Relaxed structures from a DFT study of these cases:
- tetrakis(dimethylamido)titanium adsorbed on a full inhibitor layer of bis(dimethylamino)dimethylsilane (bound by SiMe2(NMe2)2 → SiC6H17N2* + ½ H2; 1.9 per nm²) on bare Ru(0001)
- the reaction Ti(NMe2)4 → C8H23N4Ti* + H* (by C-H scission; Ti(NMe2)4 = tetrakis(dimethylamido)titanium) at a full inhibitor layer of bis(dimethylamino)dimethylsilane (bound by SiMe2(NMe2)2 → SiC6H17N2* + ½ H2; 1.9 per nm²) on bare Ru(0001)
- the reaction Ti(NMe2)4 → Ti(NMe2)3* + NMe2* (Ti(NMe2)4 = tetrakis(dimethylamido)titanium) at a full inhibitor layer of bis(dimethylamino)dimethylsilane (bound by SiMe2(NMe2)2 → SiC6H17N2* + ½ H2; 1.9 per nm²) on bare Ru(0001)
- the reaction [C6H17N2Si]* + Ti(NMe2)4 → NMe2* + [C6H17N2Si]Ti(NMe2)3* (Ti(NMe2)4 = tetrakis(dimethylamido)titanium) at a full inhibitor layer of bis(dimethylamino)dimethylsilane (bound by SiMe2(NMe2)2 → SiC6H17N2* + ½ H2; 1.9 per nm²) on bare Ru(0001)
- tetrakis(dimethylamido)titanium adsorbed on a full inhibitor layer of bis(dimethylamino)dimethylsilane (bound by SiMe2(NMe2)2 → SiC6H17N2* + ½ H2; 1.9 per nm²), less one molecule per cell, on bare Ru(0001)
- the reaction Ti(NMe2)4 → C8H23N4Ti* + H* (by C-H scission; Ti(NMe2)4 = tetrakis(dimethylamido)titanium) at a full inhibitor layer of bis(dimethylamino)dimethylsilane (bound by SiMe2(NMe2)2 → SiC6H17N2* + ½ H2; 1.9 per nm²), less one molecule per cell, on bare Ru(0001)
- the reaction Ti(NMe2)4 → Ti(NMe2)3* + NMe2* (Ti(NMe2)4 = tetrakis(dimethylamido)titanium) at a full inhibitor layer of bis(dimethylamino)dimethylsilane (bound by SiMe2(NMe2)2 → SiC6H17N2* + ½ H2; 1.9 per nm²), less one molecule per cell, on bare Ru(0001)
- the reaction [C6H17N2Si]* + Ti(NMe2)4 → NMe2* + [C6H17N2Si]Ti(NMe2)3* (Ti(NMe2)4 = tetrakis(dimethylamido)titanium) at a full inhibitor layer of bis(dimethylamino)dimethylsilane (bound by SiMe2(NMe2)2 → SiC6H17N2* + ½ H2; 1.9 per nm²), less one molecule per cell, on bare Ru(0001)

They can include metastable forms and reference structures, such as a clean host or a free molecule. Learned potentials proposed many of the starting structures, and made any amorphous part.

A slab (C20H58N8Ru100Si2Ti), relaxed in r2SCAN+rVV10 with the first 50 atoms held:
189
Lattice="13.485 0 0 -6.7425 11.6784 0 0 0 27.5" pbc="T T F"
Ru 0 1.557 6
Ru 2.697 1.557 6
Ru 5.394 1.557 6
Ru 8.091 1.557 6
Ru 10.788 1.557 6
Ru -1.349 3.893 6
Ru 1.348 3.893 6
Ru 4.045 3.893 6
Ru 6.742 3.893 6
Ru 9.439 3.893 6
Ru -2.697 6.229 6
Ru 0 6.229 6
Ru 2.697 6.229 6
Ru 5.394 6.229 6
Ru 8.091 6.229 6
Ru -4.046 8.564 6
Ru -1.349 8.564 6
Ru 1.348 8.564 6
Ru 4.045 8.564 6
Ru 6.742 8.564 6
Ru -5.394 10.9 6
Ru -2.697 10.9 6
Ru 0 10.9 6
Ru 2.697 10.9 6
Ru 5.394 10.9 6
Ru 1.348 0.779 8.126
Ru 4.045 0.779 8.126
Ru 6.742 0.779 8.126
Ru 9.439 0.779 8.126
Ru 12.136 0.779 8.126
Ru 0 3.114 8.126
Ru 2.697 3.114 8.126
Ru 5.394 3.114 8.126
Ru 8.091 3.114 8.126
Ru 10.788 3.114 8.126
Ru -1.349 5.45 8.126
Ru 1.348 5.45 8.126
Ru 4.045 5.45 8.126
Ru 6.742 5.45 8.126
Ru 9.439 5.45 8.126
Ru -2.697 7.786 8.126
Ru 0 7.786 8.126
Ru 2.697 7.786 8.126
Ru 5.394 7.786 8.126
Ru 8.091 7.786 8.126
Ru -4.046 10.121 8.126
Ru -1.349 10.121 8.126
Ru 1.348 10.121 8.126
Ru 4.045 10.121 8.126
Ru 6.742 10.121 8.126
Ru 2.689 1.555 10.247
Ru 5.393 1.56 10.25
Ru 8.087 1.557 10.235
Ru -2.701 6.237 10.248
Ru -0.002 6.227 10.24
Ru 5.398 6.22 10.248
Ru -4.042 8.56 10.242
Ru 6.744 8.567 10.247
Ru -5.401 10.909 10.239
Ru -2.699 10.905 10.249
Ru 2.699 10.903 10.236
Ru 5.391 10.903 10.248
Ru -0.007 1.562 10.274
Ru 10.801 1.559 10.254
Ru -1.343 3.879 10.256
Ru 1.343 3.888 10.259
Ru 4.057 3.89 10.256
Ru 6.73 3.9 10.274
Ru 9.445 3.892 10.251
Ru 2.703 6.222 10.251
Ru 8.09 6.231 10.254
Ru -1.365 8.563 10.251
Ru 1.347 8.563 10.262
Ru 4.042 8.569 10.251
Ru -0.007 10.899 10.268
Ru 1.39 0.775 12.285
Ru 4.038 0.757 12.287
Ru 6.758 0.759 12.293
Ru 9.404 0.755 12.266
Ru 2.678 3.095 12.275
Ru 8.101 3.12 12.27
Ru 10.735 3.103 12.338
Ru -1.354 5.458 12.278
Ru 1.346 5.479 12.271
Ru 4.01 5.464 12.338
Ru 9.433 5.461 12.277
Ru 0.023 7.785 12.297
Ru 2.686 7.794 12.299
Ru 5.394 7.823 12.273
Ru 8.114 7.806 12.274
Ru -4.059 10.136 12.298
Ru 1.364 10.131 12.332
Ru 4.033 10.09 12.287
Ru 6.751 10.094 12.273
Ru -1.343 10.154 12.321
Ru 12.137 0.727 12.376
Ru 0.012 3.13 12.41
Ru 5.394 3.086 12.372
Ru 6.765 5.486 12.385
Ru -2.68 7.8 12.397
H 0.024 9.36 13.381
H -1.552 4.998 14.444
H -3.904 10.106 14.428
C 10.363 2.923 14.457
C 3.786 5.562 14.476
N 12.176 0.566 14.648
N 5.401 3.036 14.638
H 5.549 7.528 14.568
C -2.344 7.752 14.563
H 0.813 0.386 14.677
H 9.517 2.272 14.71
H 7.48 2.651 14.746
H 3.307 2.808 14.689
N -0.243 3.337 14.733
H 0.172 5.404 14.71
N 6.691 5.717 14.679
H -1.32 7.371 14.69
H 7.306 7.73 14.678
H 4.374 10.414 14.733
H 6.455 1.229 14.849
H 4.211 1.296 14.769
H 2.86 5.094 14.815
H 3.731 6.6 14.822
H -3.038 6.941 14.84
H 6.668 10.549 14.804
H 10.095 0.168 14.902
H 10.157 3.901 14.903
H 8.761 5.938 14.921
C -0.641 4.733 15.008
C 6.461 7.132 15.037
H 1.655 7.796 14.973
C 4.192 2.339 15.116
C 6.671 11.602 15.125
C 6.548 2.277 15.166
Si 11.887 2.257 15.18
H 8.181 4.297 15.183
Si 5.26 4.756 15.169
H 1.643 10.286 15.165
C 4.319 11.421 15.174
H 1.371 2.11 15.345
H 1.713 3.836 15.255
C 7.947 5.341 15.348
H -4.62 8.835 15.443
N -2.515 8.876 15.434
C -3.773 9.535 15.393
C 0.966 3.098 15.537
C 1.385 7.786 16.047
H -0.859 4.902 16.075
H 6.376 7.263 16.127
H 4.128 2.344 16.214
H 0.833 6.863 16.243
C 1.36 10.156 16.227
H -3.865 10.267 16.2
H 6.747 11.629 16.223
H 6.59 2.312 16.264
H 4.389 11.325 16.266
H 7.894 5.538 16.427
N 0.608 8.942 16.415
H -1.543 11.525 16.388
H 0.782 11.035 16.526
H 0.761 3.214 16.61
H 2.328 7.74 16.62
H 2.289 10.145 16.821
Ti -1.258 8.851 16.9
C 11.837 2.208 17.067
C 5.277 4.716 17.057
H -3.549 6.977 17.158
H 10.886 1.778 17.393
H 4.351 4.277 17.434
H 5.312 5.738 17.443
H 3.939 0.346 17.521
H -0.846 1.634 17.537
H -1.607 3.222 17.476
H 6.112 4.169 17.502
H -2.692 5.455 17.457
C -1.794 11.585 17.453
C -2.832 6.487 17.819
H 5.647 0.617 17.925
N -1.591 7.224 17.852
N -1.747 10.28 18.061
H -0.359 5.6 18.422
C -0.613 6.628 18.732
H 0.309 7.213 18.736
H -3.282 6.416 18.822
C -2.136 10.29 19.449
H -3.159 10.678 19.576
H -0.984 6.568 19.767
H -2.103 9.28 19.858
H -1.472 10.929 20.05

A slab (C20H58N8Ru100Si2Ti), relaxed in r2SCAN+rVV10 with the first 50 atoms held:
189
Lattice="13.485 0 0 -6.7425 11.6784 0 0 0 27.5" pbc="T T F"
Ru 0 1.557 6
Ru 2.697 1.557 6
Ru 5.394 1.557 6
Ru 8.091 1.557 6
Ru 10.788 1.557 6
Ru -1.349 3.893 6
Ru 1.348 3.893 6
Ru 4.045 3.893 6
Ru 6.742 3.893 6
Ru 9.439 3.893 6
Ru -2.697 6.229 6
Ru 0 6.229 6
Ru 2.697 6.229 6
Ru 5.394 6.229 6
Ru 8.091 6.229 6
Ru -4.046 8.564 6
Ru -1.349 8.564 6
Ru 1.348 8.564 6
Ru 4.045 8.564 6
Ru 6.742 8.564 6
Ru -5.394 10.9 6
Ru -2.697 10.9 6
Ru 0 10.9 6
Ru 2.697 10.9 6
Ru 5.394 10.9 6
Ru 1.348 0.779 8.126
Ru 4.045 0.779 8.126
Ru 6.742 0.779 8.126
Ru 9.439 0.779 8.126
Ru 12.136 0.779 8.126
Ru 0 3.114 8.126
Ru 2.697 3.114 8.126
Ru 5.394 3.114 8.126
Ru 8.091 3.114 8.126
Ru 10.788 3.114 8.126
Ru -1.349 5.45 8.126
Ru 1.348 5.45 8.126
Ru 4.045 5.45 8.126
Ru 6.742 5.45 8.126
Ru 9.439 5.45 8.126
Ru -2.697 7.786 8.126
Ru 0 7.786 8.126
Ru 2.697 7.786 8.126
Ru 5.394 7.786 8.126
Ru 8.091 7.786 8.126
Ru -4.046 10.121 8.126
Ru -1.349 10.121 8.126
Ru 1.348 10.121 8.126
Ru 4.045 10.121 8.126
Ru 6.742 10.121 8.126
Ru 2.688 1.557 10.246
Ru 5.391 1.559 10.244
Ru 8.087 1.557 10.233
Ru 2.706 6.22 10.249
Ru -1.351 8.583 10.225
Ru 4.045 8.565 10.249
Ru 6.744 8.567 10.248
Ru -5.406 10.909 10.237
Ru -2.684 10.898 10.25
Ru -0.009 10.904 10.238
Ru 2.698 10.897 10.242
Ru 5.393 10.904 10.245
Ru -0.013 1.564 10.274
Ru 10.801 1.56 10.255
Ru -1.342 3.883 10.257
Ru 1.344 3.886 10.256
Ru 4.055 3.892 10.258
Ru 6.729 3.9 10.272
Ru 9.443 3.894 10.255
Ru -2.705 6.227 10.261
Ru -0.004 6.231 10.257
Ru 5.398 6.218 10.252
Ru 8.087 6.226 10.255
Ru -4.052 8.563 10.251
Ru 1.343 8.563 10.251
Ru 1.38 0.779 12.278
Ru 4.027 0.772 12.284
Ru 6.751 0.755 12.299
Ru 9.412 0.761 12.262
Ru 2.687 3.082 12.275
Ru 8.095 3.1 12.265
Ru 10.74 3.117 12.348
Ru -1.354 5.454 12.285
Ru 1.349 5.48 12.275
Ru 4.014 5.456 12.346
Ru 9.436 5.463 12.288
Ru -2.697 7.788 12.342
Ru 0.034 7.763 12.282
Ru 2.673 7.799 12.289
Ru 5.385 7.821 12.274
Ru 8.101 7.811 12.277
Ru 1.389 10.108 12.32
Ru 4.021 10.083 12.283
Ru 6.749 10.096 12.281
Ru -4.085 10.152 12.287
Ru 12.133 0.731 12.376
Ru 0.019 3.134 12.41
Ru 5.398 3.076 12.379
Ru 6.765 5.486 12.388
Ru -1.384 10.083 12.428
H -0.023 10.898 13.366
H -2.406 7.868 14.12
C -1.722 8.862 14.192
C 10.43 3.018 14.479
C 3.805 5.496 14.488
H -0.739 8.424 14.454
H -3.748 10.666 14.453
N 12.123 0.575 14.647
H 7.604 2.78 14.621
H -1.351 5.071 14.58
H 5.513 7.511 14.561
H 0.74 0.259 14.73
N 5.502 3.012 14.66
N -0.156 3.302 14.732
N 6.711 5.734 14.68
H 7.264 7.769 14.713
H 4.227 10.481 14.723
H 10.014 0.286 14.841
H 4.473 1.181 14.823
H 9.559 2.422 14.771
H 2.902 4.979 14.816
H 0.389 5.341 14.82
H 6.499 10.483 14.82
H 6.695 1.297 14.864
H 3.443 2.613 14.887
H 10.289 4.019 14.897
H 8.772 6.06 14.906
H 3.701 6.525 14.85
C 6.429 7.14 15.043
H 1.629 9.769 15.032
C 6.735 2.36 15.128
C -0.455 4.705 15.104
C 4.209 11.497 15.148
H 1.428 1.965 15.162
C 4.394 2.205 15.213
Si 11.928 2.282 15.183
H 1.834 3.674 15.223
H 8.279 4.39 15.177
Si 5.304 4.73 15.177
H -4.269 9.113 15.164
C 6.563 11.53 15.152
C 7.992 5.419 15.34
C -3.577 9.958 15.306
N -2.211 9.527 15.353
C 1.067 2.943 15.467
H 1.571 7.416 15.721
H 0.589 10.925 15.867
C 1.256 10.067 16.029
H 6.316 7.255 16.132
H 6.861 2.453 16.216
H -0.625 4.81 16.186
H -2.923 7.061 16.245
H -3.854 10.496 16.218
H 4.241 11.413 16.243
H 4.438 2.162 16.311
H 6.608 11.546 16.251
H 7.935 5.614 16.42
H 0.908 2.965 16.554
H 2.113 10.415 16.627
C 1.325 7.768 16.736
N 0.555 8.985 16.682
Ti -1.242 9.454 17.034
C 11.886 2.221 17.071
C 5.317 4.692 17.065
C -2.89 6.954 17.331
H 0.762 6.988 17.25
H 2.278 7.918 17.268
H 10.925 1.814 17.395
H 4.415 4.197 17.431
H -0.813 1.624 17.539
H -1.535 3.23 17.488
H 6.177 4.188 17.512
H 5.29 5.711 17.459
H -2.518 5.941 17.559
H -3.923 7.007 17.712
N -2.057 7.972 17.924
H 7.266 0.103 18.087
N -1.435 11.03 18.13
H 6.008 1.343 18.239
H 3.599 0.59 18.341
C 6.296 0.321 18.536
H -3.447 10.524 18.471
C -2.73 11.315 18.708
C -1.95 7.826 19.36
H 6.424 0.333 19.629
H -1.485 6.867 19.632
H -2.938 7.858 19.847
H -1.34 8.627 19.784
H -2.673 11.387 19.806

A slab (C12H34N4Ru100Si2), relaxed in r2SCAN+rVV10 with the first 50 atoms held:
152
Lattice="13.485 0 0 -6.7425 11.6784 0 0 0 25" pbc="T T F"
Ru 0 1.557 6
Ru 2.697 1.557 6
Ru 5.394 1.557 6
Ru 8.091 1.557 6
Ru 10.788 1.557 6
Ru -1.349 3.893 6
Ru 1.348 3.893 6
Ru 4.045 3.893 6
Ru 6.742 3.893 6
Ru 9.439 3.893 6
Ru -2.697 6.229 6
Ru 0 6.229 6
Ru 2.697 6.229 6
Ru 5.394 6.229 6
Ru 8.091 6.229 6
Ru -4.046 8.564 6
Ru -1.349 8.564 6
Ru 1.348 8.564 6
Ru 4.045 8.564 6
Ru 6.742 8.564 6
Ru -5.394 10.9 6
Ru -2.697 10.9 6
Ru 0 10.9 6
Ru 2.697 10.9 6
Ru 5.394 10.9 6
Ru 1.348 0.779 8.126
Ru 4.045 0.779 8.126
Ru 6.742 0.779 8.126
Ru 9.439 0.779 8.126
Ru 12.136 0.779 8.126
Ru 0 3.114 8.126
Ru 2.697 3.114 8.126
Ru 5.394 3.114 8.126
Ru 8.091 3.114 8.126
Ru 10.788 3.114 8.126
Ru -1.349 5.45 8.126
Ru 1.348 5.45 8.126
Ru 4.045 5.45 8.126
Ru 6.742 5.45 8.126
Ru 9.439 5.45 8.126
Ru -2.697 7.786 8.126
Ru 0 7.786 8.126
Ru 2.697 7.786 8.126
Ru 5.394 7.786 8.126
Ru 8.091 7.786 8.126
Ru -4.046 10.121 8.126
Ru -1.349 10.121 8.126
Ru 1.348 10.121 8.126
Ru 4.045 10.121 8.126
Ru 6.742 10.121 8.126
Ru 2.69 1.557 10.249
Ru 8.086 1.557 10.238
Ru 9.445 3.893 10.25
Ru -4.043 8.566 10.25
Ru -1.348 8.57 10.24
Ru 1.346 8.564 10.249
Ru 6.746 8.568 10.247
Ru -5.394 10.904 10.24
Ru 2.694 10.899 10.245
Ru 5.393 10.904 10.247
Ru -0.01 1.561 10.273
Ru 5.394 1.56 10.251
Ru 10.801 1.559 10.252
Ru -1.342 3.884 10.254
Ru 1.343 3.887 10.257
Ru 4.056 3.89 10.259
Ru 6.73 3.901 10.275
Ru -2.697 6.229 10.257
Ru -0.003 6.231 10.254
Ru 2.702 6.224 10.255
Ru 5.399 6.221 10.251
Ru 8.089 6.228 10.258
Ru 4.042 8.567 10.254
Ru -2.694 10.902 10.252
Ru -0.004 10.899 10.252
Ru 6.756 0.736 12.287
Ru 1.389 0.767 12.287
Ru 4.033 0.751 12.293
Ru 9.402 0.755 12.266
Ru 2.682 3.09 12.276
Ru 8.101 3.114 12.269
Ru 10.741 3.113 12.342
Ru -1.362 5.485 12.292
Ru 1.343 5.483 12.277
Ru 4.014 5.46 12.341
Ru 9.449 5.477 12.287
Ru -2.693 7.795 12.304
Ru -0.001 7.793 12.299
Ru 2.662 7.803 12.295
Ru 5.385 7.822 12.275
Ru 8.134 7.821 12.282
Ru -4.045 10.127 12.302
Ru -1.351 10.117 12.305
Ru 1.345 10.119 12.306
Ru 4.026 10.089 12.286
Ru 6.76 10.099 12.281
Ru 12.128 0.73 12.378
Ru 0.014 3.128 12.407
Ru 5.397 3.084 12.38
Ru 6.768 5.49 12.385
C 10.419 3.016 14.469
C 3.811 5.507 14.483
H 5.528 7.53 14.524
N 12.089 0.566 14.642
H 7.598 2.77 14.629
N 5.499 3.028 14.649
H -1.356 5.061 14.57
N -0.167 3.286 14.716
N 6.722 5.751 14.666
H 7.283 7.788 14.706
H 4.18 10.48 14.703
H 0.706 0.228 14.753
H 9.972 0.288 14.809
H 4.432 1.217 14.818
H 6.669 1.289 14.844
H 9.547 2.422 14.761
H 2.916 4.976 14.811
H 0.384 5.327 14.802
H 3.692 6.534 14.848
H 6.449 10.464 14.815
H 3.433 2.669 14.858
H 10.28 4.018 14.884
H 8.786 6.072 14.907
C 6.439 7.161 15.019
H 1.42 1.948 15.14
C 6.719 2.351 15.119
C -0.46 4.691 15.088
C 4.162 11.495 15.127
C 4.372 2.246 15.198
Si 11.912 2.274 15.178
H 1.822 3.659 15.203
H 8.28 4.404 15.181
Si 5.316 4.749 15.17
C 6.518 11.507 15.156
C 8 5.437 15.336
C 1.058 2.925 15.447
H 6.304 7.28 16.104
H 6.835 2.427 16.209
H -0.623 4.797 16.17
H 4.177 11.407 16.223
H 4.401 2.216 16.296
H 6.546 11.512 16.255
H 7.935 5.637 16.414
H 0.902 2.946 16.534
C 11.875 2.217 17.064
C 5.344 4.716 17.056
H 10.917 1.807 17.39
H 4.436 4.24 17.434
H 5.341 5.737 17.446
H -0.821 1.621 17.528
H -1.546 3.226 17.481
H 6.199 4.199 17.497

A slab (C12H34N4Ru100Si2), relaxed in r2SCAN+rVV10 with the first 50 atoms held:
152
Lattice="13.485 0 0 -6.7425 11.6784 0 0 0 25" pbc="T T F"
Ru 0 1.557 6
Ru 2.697 1.557 6
Ru 5.394 1.557 6
Ru 8.091 1.557 6
Ru 10.788 1.557 6
Ru -1.349 3.893 6
Ru 1.348 3.893 6
Ru 4.045 3.893 6
Ru 6.742 3.893 6
Ru 9.439 3.893 6
Ru -2.697 6.229 6
Ru 0 6.229 6
Ru 2.697 6.229 6
Ru 5.394 6.229 6
Ru 8.091 6.229 6
Ru -4.046 8.564 6
Ru -1.349 8.564 6
Ru 1.348 8.564 6
Ru 4.045 8.564 6
Ru 6.742 8.564 6
Ru -5.394 10.9 6
Ru -2.697 10.9 6
Ru 0 10.9 6
Ru 2.697 10.9 6
Ru 5.394 10.9 6
Ru 1.348 0.779 8.126
Ru 4.045 0.779 8.126
Ru 6.742 0.779 8.126
Ru 9.439 0.779 8.126
Ru 12.136 0.779 8.126
Ru 0 3.114 8.126
Ru 2.697 3.114 8.126
Ru 5.394 3.114 8.126
Ru 8.091 3.114 8.126
Ru 10.788 3.114 8.126
Ru -1.349 5.45 8.126
Ru 1.348 5.45 8.126
Ru 4.045 5.45 8.126
Ru 6.742 5.45 8.126
Ru 9.439 5.45 8.126
Ru -2.697 7.786 8.126
Ru 0 7.786 8.126
Ru 2.697 7.786 8.126
Ru 5.394 7.786 8.126
Ru 8.091 7.786 8.126
Ru -4.046 10.121 8.126
Ru -1.349 10.121 8.126
Ru 1.348 10.121 8.126
Ru 4.045 10.121 8.126
Ru 6.742 10.121 8.126
Ru -0.004 1.544 10.244
Ru 5.394 1.549 10.246
Ru -1.355 3.905 10.238
Ru 1.359 3.904 10.242
Ru 4.039 3.884 10.246
Ru 8.097 6.232 10.238
Ru -4.051 8.567 10.248
Ru 5.389 10.897 10.234
Ru 10.791 1.544 10.253
Ru 2.694 1.56 10.257
Ru 8.087 1.554 10.254
Ru 6.744 3.896 10.259
Ru 9.431 3.902 10.266
Ru -2.697 6.226 10.256
Ru -0.005 6.225 10.257
Ru 2.683 6.237 10.253
Ru 5.404 6.237 10.256
Ru -1.348 8.568 10.251
Ru 1.348 8.564 10.251
Ru 4.04 8.562 10.253
Ru 6.746 8.557 10.256
Ru -5.395 10.903 10.259
Ru -2.7 10.897 10.258
Ru -0.002 10.902 10.255
Ru 2.702 10.901 10.262
Ru 6.746 0.75 12.301
Ru 9.406 0.744 12.301
Ru 1.398 0.779 12.303
Ru 4.039 0.768 12.308
Ru -0.004 3.118 12.291
Ru 2.67 3.096 12.299
Ru 5.377 3.114 12.314
Ru 8.108 3.093 12.323
Ru 10.798 3.109 12.313
Ru -1.356 5.495 12.302
Ru 1.339 5.466 12.3
Ru 4.046 5.456 12.317
Ru 9.436 5.481 12.305
Ru -2.701 7.784 12.305
Ru -0.003 7.783 12.306
Ru 2.689 7.799 12.308
Ru 5.378 7.81 12.294
Ru 8.103 7.776 12.3
Ru -4.031 10.118 12.301
Ru -1.351 10.122 12.307
Ru 1.351 10.122 12.307
Ru 4.021 10.122 12.305
Ru 6.745 10.117 12.324
Ru 12.136 0.837 12.368
Ru 6.695 5.43 12.361
C -1.261 2.242 14.017
C 5.46 4.721 13.994
H -0.457 3.063 14.131
H 5.288 3.604 14.22
H 4.417 5.174 14.211
H 6.281 9.871 14.204
H 11.271 2.812 14.278
H 8.489 3.119 14.274
H -5.835 10.975 14.756
H 9.535 5.259 15.002
H 4.079 10.239 15.022
H 6.995 2.555 15.135
H 7.428 7.385 15.107
C 6.762 10.436 15.081
H 2.355 2.935 15.153
H 5.69 7.604 15.224
C 7.936 3.083 15.276
H 0.788 3.708 15.386
Si 12.675 1.327 15.628
Si 6.295 5.256 15.617
C 6.544 7.092 15.68
H 7.068 9.611 15.733
N 5.794 11.286 15.688
C 1.466 2.964 15.808
N 7.779 4.389 15.819
N 0.859 1.655 15.935
H 8.601 2.456 15.882
C 9.045 5.077 15.98
C 4.545 10.605 15.957
H 2.625 0.52 16.18
H 3.203 5.163 16.312
H 3.83 11.267 16.444
H 8.91 6.04 16.471
H 9.729 4.473 16.585
H 4.71 9.735 16.604
C 1.711 0.783 16.731
H 10.484 1.911 16.714
H 4.474 2.851 16.658
H 6.648 7.441 16.712
H 1.789 3.332 16.791
H 4.11 6.611 16.767
N 5.232 4.838 16.92
C 11.545 2.01 16.951
C 3.968 5.554 17
H -5.548 11.544 17.003
H -1.733 3.077 17.073
C 5.107 3.451 17.332
H 6.093 2.986 17.383
H 2.015 1.285 17.659
H 11.727 1.521 17.911
H 3.564 5.487 18.016
H 4.661 3.399 18.331

A slab (C20H58N8Ru100Si2Ti), relaxed in r2SCAN+rVV10 with the first 50 atoms held:
189
Lattice="13.485 0 0 -6.7425 11.6784 0 0 0 27.5" pbc="T T F"
Ru 0 1.557 6
Ru 2.697 1.557 6
Ru 5.394 1.557 6
Ru 8.091 1.557 6
Ru 10.788 1.557 6
Ru -1.349 3.893 6
Ru 1.348 3.893 6
Ru 4.045 3.893 6
Ru 6.742 3.893 6
Ru 9.439 3.893 6
Ru -2.697 6.229 6
Ru 0 6.229 6
Ru 2.697 6.229 6
Ru 5.394 6.229 6
Ru 8.091 6.229 6
Ru -4.046 8.564 6
Ru -1.349 8.564 6
Ru 1.348 8.564 6
Ru 4.045 8.564 6
Ru 6.742 8.564 6
Ru -5.394 10.9 6
Ru -2.697 10.9 6
Ru 0 10.9 6
Ru 2.697 10.9 6
Ru 5.394 10.9 6
Ru 1.348 0.779 8.126
Ru 4.045 0.779 8.126
Ru 6.742 0.779 8.126
Ru 9.439 0.779 8.126
Ru 12.136 0.779 8.126
Ru 0 3.114 8.126
Ru 2.697 3.114 8.126
Ru 5.394 3.114 8.126
Ru 8.091 3.114 8.126
Ru 10.788 3.114 8.126
Ru -1.349 5.45 8.126
Ru 1.348 5.45 8.126
Ru 4.045 5.45 8.126
Ru 6.742 5.45 8.126
Ru 9.439 5.45 8.126
Ru -2.697 7.786 8.126
Ru 0 7.786 8.126
Ru 2.697 7.786 8.126
Ru 5.394 7.786 8.126
Ru 8.091 7.786 8.126
Ru -4.046 10.121 8.126
Ru -1.349 10.121 8.126
Ru 1.348 10.121 8.126
Ru 4.045 10.121 8.126
Ru 6.742 10.121 8.126
Ru 5.393 1.554 10.24
Ru 8.098 1.563 10.242
Ru 4.047 3.912 10.248
Ru 6.743 3.895 10.245
Ru -0.005 6.244 10.249
Ru 2.7 6.221 10.238
Ru 5.395 6.232 10.232
Ru -4.033 8.564 10.243
Ru 1.314 8.564 10.246
Ru -5.398 10.906 10.241
Ru -0.006 10.88 10.249
Ru 2.691 10.898 10.24
Ru -0.015 1.552 10.259
Ru 2.692 1.563 10.261
Ru 10.797 1.553 10.259
Ru -1.352 3.882 10.261
Ru 1.356 3.894 10.253
Ru 9.449 3.885 10.258
Ru -2.683 6.245 10.263
Ru 8.095 6.224 10.253
Ru -1.346 8.568 10.276
Ru 4.054 8.565 10.254
Ru 6.737 8.56 10.255
Ru -2.692 10.89 10.253
Ru 5.4 10.906 10.254
Ru 1.361 0.769 12.282
Ru 4.014 0.802 12.288
Ru 6.782 0.799 12.267
Ru 9.397 0.767 12.266
Ru 0.013 3.111 12.291
Ru 2.715 3.121 12.298
Ru 5.407 3.105 12.28
Ru 8.086 3.115 12.29
Ru -1.367 5.439 12.283
Ru 6.767 5.448 12.295
Ru 9.413 5.431 12.286
Ru 1.331 5.505 12.314
Ru 2.718 7.796 12.269
Ru 5.401 7.775 12.289
Ru 8.06 7.776 12.281
Ru -4.077 10.148 12.271
Ru 1.353 10.123 12.284
Ru 4.036 10.102 12.275
Ru 6.762 10.098 12.279
Ru 12.138 0.719 12.408
Ru 10.813 3.096 12.382
Ru 4.084 5.407 12.365
Ru -2.785 7.77 12.431
Ru -1.344 10.226 12.448
Ru 0.022 7.745 12.59
N 0.92 6.566 14.13
H 2.919 7.421 14.175
C 3.987 4.592 14.388
H 4.074 10.149 14.361
H 4.47 0.862 14.52
H 0.614 3.122 14.505
C 10.919 3.074 14.543
H 4.119 3.487 14.455
H -0.507 5.091 14.573
N -3.175 7.773 14.574
H 8.199 7.969 14.559
Ti -1.333 8.648 14.602
N -1.267 10.67 14.568
H 3.089 11.634 14.645
N 11.936 0.252 14.732
H 7.022 0.454 14.696
H 2.938 4.738 14.683
H -4.406 9.508 14.656
H 6.381 10.184 14.71
H 9.859 3.04 14.832
H 9.367 5.893 14.789
C 2.015 7.244 14.816
H 0.823 10.455 14.833
H 5.976 2.699 14.887
H -2.213 4.046 14.896
H -2.355 5.875 14.931
H 5.966 7.379 14.895
H -3.306 11.149 14.894
C 4 11.103 14.938
H 7.711 2.947 14.954
C -4.386 8.466 14.99
H 1.56 1.774 15.145
C 0.135 5.801 15.104
C 0.012 11.139 15.107
C -2.312 11.561 15.057
H -6.213 11.677 15.077
C -3.239 6.446 15.176
H 1.725 8.206 15.246
C 6.335 11.149 15.244
C 0.933 2.634 15.44
C 6.773 3.098 15.518
Si 11.747 1.835 15.618
H 2.422 6.603 15.607
H 0.804 5.219 15.747
H 4.439 7.738 15.688
N 6.571 4.489 15.828
Si 5.025 5.286 15.789
H -0.484 6.431 15.752
C 5.342 7.132 15.764
H 1.59 3.343 15.959
H 3.906 10.781 15.986
H 4.566 0.11 16.124
H -4.51 8.428 16.084
H -0.038 11.214 16.203
N -0.194 2.281 16.263
H -3.332 6.516 16.27
H 6.217 10.928 16.317
H 6.837 2.471 16.427
H 8.542 4.623 16.523
N -0.905 8.513 16.548
H 5.871 7.448 16.668
H -2.753 9.545 16.671
H 9.618 1.351 16.781
C 7.533 4.921 16.827
H 7.526 6.006 16.94
H 0.915 7.539 17.005
C 10.648 1.51 17.11
H 4.847 2.957 17.264
N 4.268 4.972 17.335
C -1.95 9.174 17.309
H 0.961 1.041 17.544
C 0.128 8.118 17.477
C 0.252 1.883 17.586
H 3.121 3.193 17.574
H 10.933 0.66 17.733
H 10.646 2.403 17.743
H 3.491 6.884 17.709
C 4.125 3.599 17.771
H 7.335 4.471 17.814
H 2.291 5.581 17.846
H -1.561 10.037 17.876
C 3.349 5.849 18.021
H -2.406 8.491 18.044
H 0.598 8.996 17.954
H 0.771 2.718 18.074
H -0.582 1.592 18.22
H -0.285 7.503 18.294
H 4.302 3.513 18.852
H 3.51 5.804 19.107
